Relaxed surfaces of La2O3 (Ia-3)

Miller indices refer to the conventional cell with roughly a = 11.4 Å. A slab's termination, or an adsorbate's site, needn't be the most stable one. Unless it was free, the lattice is the bulk crystal's, which may come from another functional.

A (332) slab (80 La and 120 O atoms), relaxed in r2SCAN with the first 79 atoms held:
200
Lattice="16.0925 0 0 0 18.8701 0 0 0 28.494" pbc="T T F"
O 8.347 12.504 11.895
La 0 17.155 11.941
La 8.046 17.155 11.941
O 7.746 2.936 11.988
O 11.769 12.443 12.022
La 4.256 17.055 12.152
La 6.267 13.823 12.338
O 13.938 18.167 12.514
O 2.169 8.768 12.672
O 9.915 9.207 12.738
La 2.012 14.021 12.688
La 10.058 14.021 12.688
O 5.964 8.842 12.802
La 13.848 13.625 12.758
O 9.987 18.349 12.837
O 6.192 18.497 12.811
O 0.086 5.399 12.913
La 7.814 10.392 12.944
O 15.879 14.93 12.943
O 3.809 5.789 13.082
O 12.156 15.309 13.137
O 11.983 5.277 13.172
La 4.023 10.293 13.154
La 12.069 10.293 13.154
O 4.237 14.796 13.227
O 8.26 5.655 13.366
La 0.233 10.194 13.365
O 7.96 15.186 13.396
O 1.854 2.089 13.498
O 14.151 2.236 13.472
O 2.082 11.744 13.506
La 6.035 6.564 13.621
La 14.081 6.564 13.621
La 10.29 6.961 13.551
O 14.224 11.379 13.571
O 5.878 11.818 13.637
O 10.201 2.418 13.795
La 1.779 6.763 13.971
La 3.791 3.53 14.157
O 12.37 8.142 14.286
O 0.3 17.65 14.321
La 0 3.431 14.367
La 8.046 3.431 14.367
O 15.792 8.082 14.414
O 3.723 17.59 14.448
La 12.302 3.332 14.578
La 14.313 0.099 14.764
O 5.891 4.443 14.94
La 2.012 0.298 15.114
La 10.058 0.298 15.114
O 10.215 13.914 15.098
O 14.238 4.773 15.237
O 14.01 13.988 15.228
O 1.868 14.353 15.164
La 5.802 18.771 15.184
O 1.941 4.626 15.263
O 8.133 10.546 15.339
O 7.832 1.207 15.369
La 15.86 15.538 15.37
O 11.856 10.936 15.508
O 4.11 1.585 15.563
O 3.937 10.423 15.598
La 4.023 15.439 15.58
La 12.069 15.439 15.58
O 12.283 1.073 15.653
O 16.006 1.463 15.822
O 0.214 10.802 15.792
La 8.279 15.34 15.791
O 9.901 7.235 15.924
O 6.105 7.382 15.898
O 10.128 16.89 15.932
La 6.035 11.711 16.047
La 14.081 11.711 16.047
La 2.244 12.107 15.977
O 6.178 16.525 15.997
O 13.924 16.964 16.063
O 2.155 7.565 16.221
La 9.825 11.909 16.397
La 11.837 8.676 16.583
O 9.899 17.79 7.956
O 2.207 17.417 8.079
O 6.091 17.38 8.086
O 16.079 14.055 8.205
La 7.727 18.832 8.223
La 3.983 18.854 8.403
O 11.967 14.027 8.531
O 3.903 14.318 8.45
La 12.033 18.801 8.477
O 8.24 14.239 8.633
La 0.319 18.773 8.61
O 14.145 0.663 8.722
La 10.248 15.513 8.744
O 2.146 1.323 8.765
O 5.987 1.373 8.814
O 1.942 10.738 8.804
O 14.135 10.754 8.801
La 6.012 15.118 8.824
La 14.132 15.062 8.869
La 1.795 15.336 9.049
O 10.141 11.007 9.234
La 0.003 11.98 9.339
La 3.683 12.154 9.384
O 12.344 16.807 9.441
La 12.3 11.928 9.645
La 8.134 12.089 9.591
O 15.763 16.669 9.621
O 0.194 7.368 9.683
O 3.804 7.325 9.891
La 14.394 8.773 9.98
O 5.94 12.964 10.12
La 1.998 8.854 10.196
La 5.734 8.481 10.449
La 10.073 8.979 10.356
O 14.235 13.393 10.413
O 8.143 0.208 10.467
O 10.227 3.697 10.494
O 14.012 3.768 10.528
O 7.799 9.753 10.491
O 1.958 13.192 10.451
O 11.823 0.655 10.62
O 1.872 4.205 10.579
La 15.883 5.294 10.576
O 3.985 0.137 10.734
O 4.188 10.185 10.748
La 12.108 5.071 10.84
La 3.938 5.219 10.792
O 0.208 0.554 10.889
O 12.254 9.595 10.859
La 2.238 1.916 11.045
La 8.343 5.028 11.044
O 10.112 6.626 11.033
O 15.979 10.043 10.998
O 6.125 15.931 11.046
La 14.102 1.47 11.088
O 6.264 6.206 11.111
O 9.917 15.815 11.07
La 6.014 1.438 11.151
O 13.844 6.677 11.23
O 2.165 16.167 11.399
La 9.816 1.64 11.542
O 4.354 3.031 11.847
La 11.863 17.247 11.771
O 8.417 3.891 16.699
O 4.381 13.326 16.694
O 11.723 3.819 16.862
La 7.995 8.538 16.851
La 16.068 8.517 16.852
O 7.771 13.259 16.882
La 4.184 8.41 17.083
La 6.24 5.267 17.262
O 13.89 9.607 17.384
O 2.232 0.231 17.513
La 13.874 5.068 17.549
La 1.998 5.389 17.503
La 10.059 5.535 17.473
O 9.866 0.656 17.619
O 15.878 6.205 17.626
O 5.977 0.238 17.692
La 7.754 1.852 17.673
O 6.236 9.976 17.721
O 0.117 15.737 17.739
O 4.156 6.1 17.793
O 12.125 6.632 17.807
O 9.986 9.811 17.767
La 12.182 1.675 17.918
La 3.993 1.841 17.893
O 3.837 16.19 17.877
O 11.907 15.511 17.993
O 8.069 6.597 18.139
La 0.2 1.638 18.157
O 5.904 3.116 18.223
O 14.197 2.814 18.289
O 2.057 3.105 18.269
O 1.883 12.462 18.349
O 14.174 12.51 18.334
O 8.315 15.994 18.255
La 10.372 17.27 18.284
La 6.028 16.806 18.365
La 14.109 16.907 18.533
O 10.176 12.721 18.687
La 1.697 17.044 18.748
O 12.306 18.425 18.831
O 0.353 9.412 18.955
O 15.87 18.421 19.041
La 3.783 13.912 19.061
O 3.819 9.235 19.243
La 7.918 13.695 19.166
La 12.457 13.604 19.386
La 0.058 13.818 19.426
O 5.966 14.788 19.517
La 14.432 10.498 19.58
La 2.005 10.694 19.846
La 10.08 10.752 19.848
La 5.708 10.34 19.927
O 14.145 15.017 19.941
O 1.957 15.083 19.964
O 7.895 11.53 20.156
O 4.234 11.892 20.208
O 12.214 11.361 20.307
O 16.07 11.756 20.551

A (312) slab (64 La and 96 O atoms), relaxed in r2SCAN with the first 55 atoms held:
160
Lattice="9.8546 0 0 3.2849 24.5817 0 0 0 27.7342" pbc="T T F"
O 5.48 7.522 11.665
O 10.454 7.244 11.81
O 7.31 20.05 11.762
O 8.765 13.704 11.935
La 3.095 7.259 11.986
La 9.665 19.55 11.986
La 0.19 1.368 12.074
O 5.714 3.371 12.296
O 10.595 21.757 12.339
La 6.76 9.403 12.483
La 3.285 3.512 12.571
La 9.855 15.802 12.571
La 3.095 22.202 12.659
O 0.856 3.653 12.846
O 9.114 9.848 12.803
La 6.38 5.656 13.067
La 10.044 12.055 13.155
O 10.944 17.901 13.206
La 6.76 24.346 13.155
O 9.255 24.361 13.332
O 2.544 11.555 13.38
O 5.971 17.888 13.52
O 4.374 24.083 13.477
O 4.025 5.601 13.612
La 3.475 18.048 13.595
O 4.141 20.36 13.832
O 5.971 13.938 13.902
La 3.475 13.793 14.004
O 8.765 1.6 14.112
O 7.425 7.592 14.076
La 9.855 7.901 14.092
O 2.429 8.21 14.107
O 10.944 14.203 14.071
La 6.57 20.192 14.092
La 6.38 2.01 14.179
O 3.884 1.864 14.281
O 8.999 20.024 14.351
O 5.829 10.202 14.571
La 9.665 22.336 14.588
O 8.765 16.302 14.706
O 7.169 22.497 14.663
O 7.31 4.247 14.803
O 3.884 16.024 14.851
La 9.665 3.748 15.028
La 6.38 16.038 15.028
O 12.05 22.483 14.977
La 3.475 10.147 15.116
O 8.999 12.15 15.337
O 10.595 5.955 15.38
La 10.044 18.182 15.524
La 0 0 15.612
La 6.57 12.291 15.612
La 3.095 6.399 15.7
O 2.544 18.627 15.844
O 4.141 12.432 15.887
La 10.129 21.093 8.001
O 12.493 21.057 7.951
La 6.518 14.918 8.142
La 0.626 2.527 8.235
O 4.424 14.541 8.222
La 2.882 9.025 8.267
O 8.871 15.278 8.273
O 2.857 2.695 8.378
O 10.588 9.034 8.353
O 8.049 21.664 8.502
O 4.25 7.202 8.618
O 1.219 0.374 8.687
O 0.911 4.757 8.675
La 3.314 4.957 8.675
O 2.415 17.272 8.687
O 4.171 10.85 8.798
O 10.686 23.04 8.904
O 5.637 4.698 9.02
La 6.362 10.876 9.08
La 10.068 17.124 9.102
La 3.09 23.078 9.069
O 7.308 12.953 9.229
O 5.665 19.152 9.391
La 3.319 19.317 9.382
La 3.475 0.687 9.513
La 6.358 6.88 9.607
La 9.617 13.522 9.673
O 10.509 19.506 9.672
O 5.714 1.145 9.991
O 7.474 9.071 10.04
La 3.473 15.599 9.992
La 6.486 21.29 10.002
O 9.211 2.774 10.193
La 6.762 3.149 10.218
O 6.075 15.565 10.298
O 10.904 15.288 10.425
La 9.985 9.258 10.498
O 4.058 21.547 10.542
O 2.588 9.169 10.6
O 10.701 11.652 10.712
La 10.067 5.046 10.892
O 2.746 5.17 10.901
O 7.646 5.437 11.031
La 3.233 11.469 11.011
O 7.256 23.453 11.035
La 9.789 23.675 10.97
O 8.808 17.394 11.116
La 6.348 17.82 11.143
O 12.198 24.065 11.197
O 5.776 11.273 11.254
O 3.901 17.645 11.26
O 2.559 1.482 11.518
La 6.34 13.62 11.614
O 3.906 13.695 11.629
La 9.714 14.37 16.12
La 6.808 8.558 16.214
La 3.473 20.772 16.182
O 1.035 2.101 16.321
O 9.328 8.55 16.33
O 5.84 20.314 16.426
O 6.025 2.05 16.576
O 4.363 8.244 16.575
O 7.32 14.394 16.632
La 3.532 2.156 16.66
O 4.079 4.563 16.886
O 9.301 22.732 16.98
O 10.677 16.333 17.073
O 5.756 17.071 17.131
La 6.729 22.527 17.075
La 6.58 4.439 17.23
O 2.27 10.261 17.177
O 4.35 23.031 17.153
O 7.118 10.66 17.258
La 3.303 16.722 17.262
La 9.714 10.834 17.351
O 9.083 4.224 17.472
O 7.363 6.648 17.451
La 9.662 6.628 17.553
O 10.921 12.961 17.616
O 4.025 0.202 17.716
O 9.24 18.946 17.752
O 8.851 0.486 17.89
La 6.309 0.194 18.079
La 3.263 12.604 18.07
O 2.212 6.675 18.219
La 6.888 18.858 18.19
O 12.14 21.245 18.217
O 4.133 14.701 18.251
La 10.065 2.455 18.417
La 3.301 8.882 18.538
La 9.796 21.18 18.649
La 6.411 15.115 18.686
O 2.333 2.946 18.827
O 7.488 21.114 18.788
La 3.54 4.803 19.15
La 10.108 17.146 19.102
O 12.19 17.627 19.147
La 12.805 23.103 19.05
O 4.426 10.641 19.243
O 5.599 4.244 19.278
O 9.021 10.243 19.354
O 7.704 17.028 19.389
La 6.87 10.972 19.571
O 6.801 13.088 19.58
O 10.6 23.223 19.576
